Relaxed structures from a DFT study of one H2 molecule in organosilicate glass (SiCOH) with one methyl group to each Si (modelled as Si22C22O33H66)

They can include metastable forms, forms that only their symmetry keeps from distorting, and reference structures, such as a clean host or a free molecule. Many lattices were held, and may come from another functional. Learned potentials proposed many of the starting structures, and made any amorphous part.

A cell of the film with one added H2 (22 C, 68 H, 33 O and 22 Si atoms), relaxed in r2SCAN+rVV10:
145
Lattice="11.8319 -0.1017 0.5703 -0.1065 12.2159 -0.0664 0.5727 -0.072 11.2829" pbc="T T T"
H 1.601 7.681 0.278
Si 1.685 0.893 0.378
H 2.56 6.209 0.521
H 11.236 1.619 0.718
O 5.141 1.858 0.676
H 8.272 4.076 0.777
O 11.561 5.058 0.841
O 1.175 11.599 0.764
H 4.649 6.256 0.852
C 1.857 6.899 0.996
C 5.347 5.45 1.093
Si 7.285 11.259 1.154
H 4.77 4.533 1.253
O 7.189 9.659 1.405
H 9.73 11.465 1.367
Si 0.366 5.977 1.536
H 3.255 9.563 1.649
H 9.025 0.802 1.725
O 2.054 1.779 1.696
Si 8.142 8.376 1.67
O 0.012 9.457 1.747
H 2.367 7.357 1.847
C 8.857 11.939 1.827
O 5.983 11.95 1.872
Si 5.579 1.264 2.118
Si 1.082 10.638 2.078
O 7.236 7.198 2.263
C 2.763 10.024 2.512
H 9.787 3.13 2.584
Si 6.313 5.909 2.584
O 6.772 2.15 2.72
O 0.771 4.904 2.688
O 11.063 6.865 2.715
O 9.286 8.795 2.742
H 3.398 10.857 2.839
H 8.918 11.759 2.906
O 4.273 1.304 3.087
Si 2.796 1.982 3.114
O 7.306 4.725 3.063
Si 10.809 8.407 3.161
H 2.741 9.298 3.332
O 0.445 11.486 3.323
O 2.925 3.561 3.445
C 9.386 2.929 3.583
Si 7.563 3.235 3.663
O 5.331 6.269 3.825
H 6.239 9.792 3.791
H 9.645 1.901 3.852
Si 1.838 4.707 3.893
O 2.689 6.079 4.124
O 1.922 1.324 4.297
H 9.905 3.606 4.273
H 6.985 8.379 4.542
Si 0.998 0.055 4.737
H 0.279 8.72 4.671
C 6.528 9.349 4.749
H 6.722 0.241 4.791
Si 4.098 6.478 4.849
H 6.078 -0.038 5.039
C 11.046 8.608 4.976
H 0.239 3.397 5.207
O 4.014 8.06 5.224
H 7.286 9.993 5.205
H 10.608 9.547 5.328
H 5.792 3.094 5.358
C 6.886 3.118 5.383
C 0.922 4.226 5.418
H 10.574 7.788 5.523
O 1.784 11.305 5.618
H 10.703 1.183 5.664
H 0.329 5.069 5.79
Si 5.062 9.159 5.833
H 4.041 1.354 5.897
H 7.221 2.206 5.888
H 7.196 3.972 5.992
O 4.296 10.575 5.978
C 11.353 0.522 6.244
H 1.598 3.907 6.217
H 4.198 4.399 6.191
H 8.386 7.687 6.272
C 4.315 5.471 6.382
H 9.067 6.056 6.383
H 7.315 6.295 6.413
H 10.651 11.881 6.509
Si 3.063 11.415 6.643
H 5.299 5.622 6.838
C 8.268 6.71 6.752
C 3.738 0.954 6.868
H 11.673 1.068 7.139
H 3.566 5.764 7.124
H 7.301 11.65 7.099
H 2.953 1.602 7.276
H 9.601 3.48 7.287
O 5.514 8.632 7.302
H 4.603 0.998 7.538
H 8.498 10.616 7.904
H 8.264 2.584 8.029
H 1.58 5.678 8.036
C 7.916 11.541 7.999
H 8.723 0.164 8.099
H 2.204 9.649 8.129
C 9.264 2.993 8.209
C 2.562 10.677 8.261
H 9.941 2.155 8.408
Si 8.346 6.884 8.585
H 4.351 3.062 8.696
H 1.748 11.254 8.714
H 1.867 4.159 8.891
Si 5.767 8.615 8.901
C 1.694 5.231 9.028
O 9.737 7.639 8.968
H 3.391 10.675 8.976
O 7.135 7.789 9.167
O 8.278 5.43 9.319
H 11.555 9.967 9.281
H 5.799 3.637 9.535
H 2.582 5.666 9.492
H 3.415 8.135 9.492
O 5.929 10.134 9.461
Si 6.851 11.471 9.498
O 5.971 0.548 9.618
Si 9.256 4.153 9.649
H 4.464 6.707 9.643
C 4.827 3.151 9.676
C 4.405 7.789 9.8
H 0.564 1.001 9.889
O 10.78 4.702 9.851
C 11.028 9.825 10.23
H 10.17 10.507 10.241
H 4.216 3.82 10.293
Si 10.471 8.08 10.356
Si 5.021 1.521 10.507
H 1.086 2.607 10.452
Si 12.002 5.473 10.566
O 11.744 7.087 10.574
O 3.59 0.767 10.722
C 0.848 1.589 10.769
O 7.779 11.472 10.835
H 4.508 7.976 10.872
H 11.709 10.097 11.042
H 7.68 2.997 11.191
C 8.72 3.33 11.206
H 9.348 2.448 11.382
H 6.573 5.235 11.509
O 9.415 7.833 11.574

A cell of the film with one added H2 (22 C, 68 H, 33 O and 22 Si atoms), relaxed in r2SCAN+rVV10:
145
Lattice="11.8319 -0.1017 0.5703 -0.1065 12.2159 -0.0664 0.5727 -0.072 11.2829" pbc="T T T"
H 1.686 7.595 0.205
H 8.84 2.839 0.42
H 2.62 6.103 0.444
Si 1.727 0.913 0.46
O 5.166 1.837 0.737
H 4.827 6.511 0.75
H 8.294 4.466 0.844
O 11.581 5.024 0.778
O 1.304 11.591 0.818
C 1.931 6.807 0.92
H 11.305 1.703 1.046
C 5.444 5.657 1.043
H 4.794 4.779 1.127
Si 7.316 11.241 1.246
H 9.767 11.483 1.44
Si 0.419 5.923 1.469
H 3.411 9.445 1.458
O 7.249 9.64 1.521
H 9.034 0.817 1.733
Si 8.227 8.364 1.747
O 2.128 1.774 1.783
H 2.453 7.255 1.77
O 0.178 9.41 1.752
C 8.888 11.961 1.883
O 6.024 11.952 1.97
Si 1.289 10.556 2.076
Si 5.623 1.273 2.183
O 7.405 7.166 2.432
C 2.984 9.899 2.358
H 9.648 3.827 2.574
O 0.809 4.846 2.623
Si 6.252 6.041 2.648
O 6.834 2.173 2.732
O 11.142 6.838 2.65
O 9.434 8.821 2.731
H 3.645 10.723 2.653
H 8.952 11.83 2.97
Si 10.945 8.375 3.143
O 4.341 1.342 3.186
Si 2.849 1.992 3.206
H 3 9.161 3.167
O 6.922 4.753 3.359
O 0.766 11.325 3.407
H 9.772 2.308 3.465
C 9.351 3.317 3.494
O 2.942 3.576 3.532
H 5.705 9.677 3.575
Si 7.514 3.285 3.729
O 5.155 6.64 3.682
Si 1.805 4.704 3.897
O 2.6 6.104 4.16
H 9.827 3.852 4.325
O 1.965 1.321 4.376
H 6.887 8.796 4.544
H 0.428 8.512 4.646
C 6.142 9.596 4.573
Si 0.962 0.09 4.756
Si 4.024 6.544 4.836
H 6.658 10.539 4.787
H 10.626 1.032 4.851
C 11.197 8.502 4.962
C 0.819 4.228 5.377
O 3.854 8.044 5.438
H 10.841 9.457 5.36
H 5.989 2.582 5.542
C 7.055 2.821 5.463
H 10.66 7.7 5.477
C 11.088 0.554 5.72
H 11.989 3.287 5.715
H 7.614 1.929 5.774
H 4.556 4.333 5.787
Si 4.86 9.272 5.843
H 10.362 11.909 5.928
H 3.984 1.358 6.024
O 3.952 10.588 6.046
O 1.488 11.556 5.978
H 7.279 3.618 6.18
H 1.462 3.925 6.208
C 4.458 5.351 6.176
H 8.398 7.692 6.22
H 12.032 4.968 6.282
H 7.412 6.233 6.336
H 9.172 6.104 6.361
H 11.06 1.258 6.555
H 5.397 5.615 6.672
C 8.326 6.711 6.702
Si 2.882 11.52 6.849
H 3.676 5.344 6.944
C 3.74 0.992 7.025
O 5.607 8.883 7.235
H 7.272 11.528 7.186
H 3.075 1.717 7.505
H 9.518 3.145 7.484
H 4.668 0.94 7.604
H 0.719 1.661 7.787
H 0.409 2.321 7.94
H 1.603 5.7 7.981
H 8.469 10.504 7.996
H 8.713 0.053 8.15
C 7.899 11.437 8.08
H 8.123 2.453 8.331
H 2.049 9.777 8.364
C 9.148 2.815 8.461
Si 8.336 6.88 8.538
C 2.476 10.779 8.49
H 4.583 3.082 8.692
H 9.766 1.971 8.787
H 1.864 4.163 8.823
Si 5.749 8.636 8.829
C 1.699 5.236 8.968
O 9.689 7.664 8.989
H 1.735 11.386 9.019
O 7.075 7.739 9.075
H 3.355 8.072 9.146
H 3.357 10.711 9.136
O 8.282 5.416 9.254
H 4.43 6.665 9.304
H 11.501 9.999 9.344
H 2.582 5.656 9.451
C 4.321 7.732 9.528
O 5.918 10.069 9.588
Si 6.846 11.407 9.591
O 5.976 0.493 9.698
C 4.972 3.164 9.71
H 5.956 3.643 9.657
Si 9.234 4.165 9.72
O 10.786 4.679 9.788
H 4.313 3.836 10.272
C 10.996 9.815 10.297
Si 10.44 8.067 10.378
H 10.139 10.495 10.356
H 1.012 2.557 10.538
Si 12.004 5.459 10.509
O 11.717 7.067 10.547
Si 5.064 1.53 10.553
H 4.311 7.844 10.614
O 3.585 0.87 10.741
H 12.204 0.828 10.783
O 7.781 11.423 10.924
C 0.802 1.58 10.981
H 11.696 10.055 11.105
C 8.747 3.584 11.398
H 7.72 3.218 11.461
H 6.738 5.411 11.523
O 9.402 7.796 11.61

A cell of the film with one added H2 (22 C, 68 H, 33 O and 22 Si atoms), relaxed in r2SCAN+rVV10:
145
Lattice="11.8319 -0.1017 0.5703 -0.1065 12.2159 -0.0664 0.5727 -0.072 11.2829" pbc="T T T"
H 1.732 7.79 0.295
Si 1.59 1.054 0.51
H 8.516 3.58 0.505
O 5.097 1.88 0.598
H 2.709 6.33 0.571
H 4.917 6.336 0.651
O 1.234 11.674 0.69
O 11.675 5.18 0.856
C 5.599 5.524 0.925
H 5.023 4.595 0.997
C 1.984 7.015 1.024
Si 7.333 11.332 1.169
H 11.115 1.642 1.271
O 7.221 9.733 1.42
H 9.772 11.525 1.44
Si 0.492 6.077 1.554
Si 8.153 8.439 1.699
O 0.063 9.546 1.725
H 3.306 9.709 1.662
H 9.059 0.862 1.774
O 6.014 12.025 1.849
O 2.065 1.747 1.905
H 2.471 7.489 1.879
C 8.89 12 1.879
Si 5.626 1.35 2.035
Si 1.113 10.751 2.028
O 7.237 7.324 2.392
O 6.873 2.25 2.498
Si 6.451 5.912 2.507
C 2.786 10.152 2.517
O 0.904 4.968 2.67
O 9.349 8.858 2.707
H 9.948 3.063 2.765
O 11.186 6.951 2.754
O 7.537 4.771 2.899
H 3.405 10.985 2.874
H 8.924 11.82 2.959
O 4.412 1.432 3.107
Si 10.871 8.494 3.149
O 0.443 11.671 3.204
Si 2.891 1.968 3.27
H 2.75 9.41 3.321
Si 7.614 3.276 3.544
O 2.927 3.543 3.634
C 9.413 2.884 3.704
O 5.414 6.006 3.749
Si 1.901 4.781 3.935
H 9.593 1.851 4.015
O 2.802 6.128 4.119
H 6.131 10.489 4.068
O 2.176 1.164 4.481
H 9.856 3.551 4.454
Si 1.032 0.019 4.716
H 0.277 8.845 4.686
H 7.21 9.217 4.657
Si 4.261 6.469 4.777
H 5.627 3.293 4.984
O 4.332 8.082 4.963
C 11.055 8.727 4.964
C 6.485 9.976 4.968
C 6.699 3.152 5.151
H 0.265 3.584 5.313
H 10.604 9.666 5.298
C 0.921 4.448 5.454
H 10.568 7.908 5.502
O 1.559 10.998 5.471
H 6.839 2.157 5.59
H 7.001 10.707 5.601
H 10.989 1.471 5.717
H 0.298 5.314 5.71
H 7.031 3.895 5.881
Si 5.071 9.221 5.867
C 11.42 0.59 6.198
H 10.529 12.044 6.2
H 1.57 4.232 6.307
H 4.189 4.534 6.311
H 8.273 7.613 6.276
H 1.996 8.056 6.344
O 3.991 10.369 6.254
C 4.411 5.603 6.4
H 7.492 6.038 6.394
H 9.256 6.146 6.38
C 8.343 6.627 6.747
Si 2.428 10.449 6.738
H 5.406 5.706 6.839
H 10.17 4.015 7.123
H 3.702 6.036 7.113
H 11.711 0.865 7.216
O 5.544 8.487 7.243
C 1.802 8.755 7.166
H 7.278 0.462 7.389
H 8.678 3.093 7.354
H 0.722 8.751 7.351
H 10.233 2.395 7.817
C 9.654 3.321 7.794
H 2.877 0.402 7.869
H 8.859 -0.081 7.988
H 1.355 2.221 8.129
H 1.747 5.724 8.065
H 2.293 8.365 8.064
C 2.325 11.668 8.121
H 0.832 2.751 8.16
C 7.907 0.375 8.281
H 4.657 2.536 8.316
H 1.291 11.865 8.427
H 8.12 1.381 8.646
Si 8.365 6.798 8.585
Si 5.977 8.678 8.797
O 6.754 10.095 8.94
H 6.215 2.972 9.029
O 9.639 7.735 8.983
H 2.874 11.342 9.008
C 1.883 5.461 9.118
O 6.997 7.468 9.145
H 2.243 4.429 9.166
C 5.162 2.778 9.258
O 8.49 5.367 9.345
H 11.524 10.036 9.385
Si 9.517 4.098 9.468
H 2.66 6.111 9.528
Si 6.953 11.595 9.501
H 4.735 3.711 9.64
O 11.009 4.643 9.848
H 3.999 7.678 9.841
H 3.87 9.449 9.838
O 5.599 0.017 9.924
C 4.56 8.608 9.962
C 10.968 9.865 10.312
H 10.121 10.558 10.325
Si 10.4 8.118 10.373
Si 4.949 1.408 10.471
O 11.685 7.135 10.543
Si 12.117 5.564 10.575
O 3.368 1.156 10.721
H 7.864 2.765 10.768
C 8.931 2.999 10.83
O 7.863 11.557 10.85
H 12.063 1.13 10.882
H 9.488 2.056 10.854
H 0.733 2.812 10.963
H 4.937 8.634 10.991
H 11.635 10.101 11.149
C 0.612 1.752 11.197
H 6.896 5.346 11.393
O 9.357 7.827 11.594

A cell of the film (22 C, 66 H, 33 O and 22 Si atoms), relaxed in r2SCAN+rVV10:
143
Lattice="11.8319 -0.1017 0.5703 -0.1065 12.2159 -0.0664 0.5727 -0.072 11.2829" pbc="T T T"
H 1.633 7.693 0.241
H 6.02 5.279 0.286
Si 1.706 0.922 0.405
H 2.603 6.223 0.476
O 5.172 1.813 0.678
H 11.246 1.635 0.823
H 8.298 4.3 0.841
O 11.586 5.073 0.823
H 4.754 6.384 0.819
O 1.227 11.618 0.786
C 1.9 6.911 0.956
C 5.354 5.52 1.12
Si 7.291 11.211 1.175
H 4.68 4.674 1.288
O 7.213 9.606 1.423
H 9.739 11.432 1.373
Si 0.415 5.985 1.511
H 9.022 0.77 1.694
O 2.101 1.797 1.723
Si 8.194 8.341 1.683
H 3.314 9.588 1.688
H 2.414 7.37 1.805
O 0.068 9.468 1.756
C 8.865 11.911 1.825
O 5.996 11.91 1.904
Si 5.609 1.234 2.124
Si 1.128 10.654 2.096
O 7.354 7.129 2.307
C 2.804 10.037 2.547
H 9.741 3.404 2.561
O 0.835 4.903 2.65
Si 6.295 5.948 2.638
O 6.821 2.114 2.699
O 11.122 6.872 2.711
O 9.344 8.799 2.732
H 3.431 10.865 2.9
H 8.933 11.76 2.909
O 4.318 1.313 3.112
Si 2.84 1.992 3.143
O 7.119 4.696 3.243
Si 10.864 8.412 3.162
O 0.48 11.497 3.337
H 2.761 9.297 3.354
C 9.386 3.058 3.537
O 2.966 3.572 3.481
H 5.862 9.75 3.594
H 9.732 2.029 3.675
Si 7.546 3.195 3.696
O 5.298 6.487 3.797
Si 1.863 4.72 3.89
O 2.69 6.103 4.139
O 1.966 1.325 4.321
H 9.874 3.685 4.292
H 6.963 8.672 4.459
C 6.306 9.539 4.571
Si 0.976 0.1 4.748
H 0.323 8.695 4.679
Si 4.09 6.531 4.868
H 6.921 10.402 4.851
C 11.092 8.601 4.979
H 10.665 9.542 5.339
H 5.867 2.751 5.439
C 6.958 2.843 5.418
C 0.911 4.242 5.393
O 3.944 8.076 5.358
H 10.698 1.287 5.484
H 10.606 7.782 5.516
H 12.053 3.323 5.736
O 1.671 11.366 5.722
H 7.374 1.896 5.782
H 0.323 5.092 5.759
Si 5 9.241 5.82
H 3.949 1.383 6.004
H 4.404 4.362 6.002
C 11.283 0.628 6.131
H 7.247 3.628 6.123
O 4.176 10.606 6.061
H 1.57 3.91 6.202
H 8.355 7.652 6.234
C 4.399 5.414 6.306
H 9.136 6.066 6.369
H 7.374 6.194 6.379
H 10.535 12.006 6.361
C 8.295 6.674 6.723
Si 2.959 11.45 6.74
H 5.356 5.626 6.792
C 3.654 0.98 6.977
H 11.538 1.185 7.038
H 3.617 5.541 7.061
H 7.259 11.542 7.12
O 5.689 8.758 7.212
H 2.887 1.637 7.404
H 9.581 3.252 7.418
H 4.53 1 7.632
H 8.466 10.523 7.924
H 1.633 5.66 8.026
C 7.886 11.449 8.014
H 8.692 0.073 8.093
H 8.22 2.464 8.236
H 2.074 9.686 8.214
C 9.231 2.86 8.38
C 2.472 10.697 8.355
Si 8.352 6.854 8.558
H 9.883 2.024 8.657
H 4.453 3.081 8.694
Si 5.785 8.597 8.822
H 1.695 11.291 8.846
H 1.847 4.117 8.866
C 1.716 5.194 9.013
O 9.729 7.625 8.96
H 3.322 10.65 9.044
O 7.122 7.737 9.135
H 3.39 8.016 9.116
O 8.294 5.397 9.285
H 11.502 9.989 9.265
H 4.475 6.631 9.367
H 2.612 5.588 9.497
C 4.351 7.707 9.533
O 5.907 10.066 9.516
Si 6.831 11.405 9.522
O 5.957 0.489 9.626
H 5.911 3.603 9.552
C 4.923 3.147 9.678
Si 9.265 4.145 9.709
O 10.799 4.692 9.837
H 0.529 1.033 9.971
C 11.006 9.817 10.225
H 4.327 3.829 10.295
Si 10.478 8.063 10.34
H 10.137 10.483 10.275
Si 5.048 1.507 10.506
H 1.06 2.637 10.531
Si 12.025 5.468 10.542
O 11.767 7.082 10.528
H 4.317 7.876 10.612
O 3.583 0.821 10.713
C 0.836 1.615 10.847
O 7.763 11.423 10.856
H 11.705 10.086 11.024
C 8.755 3.468 11.343
H 7.723 3.108 11.37
H 9.407 2.625 11.603
O 9.448 7.798 11.576
